Relaxed crystal structures

Fe(OH)F (Pnma), relaxed in r2SCAN:
{"group": "Pbnm", "cell": {"a": 4.6, "b": 10.573, "c": 3.215}, "sites": [["Fe", "4c", 0.0208, 0.8724, 0.25], ["F", "4c", 0.7161, 0.1978, 0.25], ["O", "4c", 0.206, 0.0572, 0.25], ["H", "4c", 0.4078, 0.0838, 0.25]]}

FeO(OH) (Fdd2), relaxed in r2SCAN:
{"group": "Fdd2", "cell": {"a": 9.838, "b": 8.831, "c": 6.021}, "sites": [["Fe", "8a", 0, 0, 0.98], ["Fe", "8a", 0, 0, 0.5109], ["O", "16b", 0.1706, 0.1218, -0.0087], ["O", "16b", 0.1772, 0.1183, 0.4937], ["H", "16b", 0.2393, 0.0273, 0.4928]]}

MnFeO2(OH)2 (Fdd2), relaxed in r2SCAN:
{"group": "Fdd2", "cell": {"a": 10.024, "b": 8.836, "c": 5.939}, "sites": [["Mn", "8a", 0, 0, 0.985], ["Fe", "8a", 0, 0, 0.5137], ["O", "16b", 0.1765, 0.1272, 1.0024], ["O", "16b", 0.1794, 0.1192, 0.486], ["H", "16b", 0.2382, 0.0271, 0.4895]]}

FeAlO2(OH)2 (Fdd2), relaxed in r2SCAN:
{"group": "Fdd2", "cell": {"a": 9.603, "b": 8.583, "c": 5.915}, "sites": [["Fe", "8a", 0, 0, 0.98], ["Al", "8a", 0, 0, 0.5111], ["O", "16b", 0.1754, 0.1216, 0.9897], ["O", "16b", 0.1737, 0.1208, 0.5162], ["H", "16b", 0.2382, 0.026, 0.5073]]}

NiFeO2(OH)2 (Fdd2), relaxed in r2SCAN:
{"group": "Fdd2", "cell": {"a": 9.778, "b": 8.618, "c": 5.895}, "sites": [["Fe", "8a", 0, 0, 0.985], ["Ni", "8a", 0, 0, 0.4987], ["O", "16b", 0.1692, 0.1296, 1.0124], ["O", "16b", 0.177, 0.1204, 0.4856], ["H", "16b", 0.2371, 0.027, 0.491]]}

FeCrO2(OH)2 (Fdd2), relaxed in r2SCAN:
{"group": "Fdd2", "cell": {"a": 9.777, "b": 8.743, "c": 6.005}, "sites": [["Fe", "8a", 0, 0, 0.98], ["Cr", "8a", 0, 0, 0.512], ["O", "16b", 0.1735, 0.1209, 0.9984], ["O", "16b", 0.1762, 0.1187, 0.5083], ["H", "16b", 0.2391, 0.026, 0.5047]]}

MnFeO2(OH)2 (Pmn21), relaxed in r2SCAN:
{"group": "Pmn2_1", "cell": {"a": 2.916, "b": 10.385, "c": 4.598}, "sites": [["Fe", "2a", 0, 0.5979, 0.048], ["Mn", "2a", 0, 0.1095, 0.4669], ["O", "2a", 0, 0.9403, 0.729], ["O", "2a", 0, 0.4474, 0.811], ["O", "2a", 0, 0.8122, 0.2092], ["O", "2a", 0, 0.3126, 0.3147], ["H", "2a", 0, 0.8457, 0.4112], ["H", "2a", 0, 0.3405, 0.1104]]}

MnFeO2(OH)2 (P21), relaxed in r2SCAN:
{"group": "P2_1", "cell": {"a": 5.342, "b": 5.065, "c": 5.332, "beta": 112.89}, "sites": [["Mn", "2a", 0.7654, 0.01, 0.5017], ["Fe", "2a", 0.2261, 0.9746, 0.991], ["O", "2a", 0.3863, 0.135, 0.3853], ["O", "2a", 0.6325, 0.8523, 0.1231], ["O", "2a", 0.8706, 0.1447, 0.8686], ["O", "2a", 0.1159, 0.8558, 0.6232], ["H", "2a", 0.296, 0.0263, 0.4817], ["H", "2a", 0.7175, 0.9623, 0.0223]]}
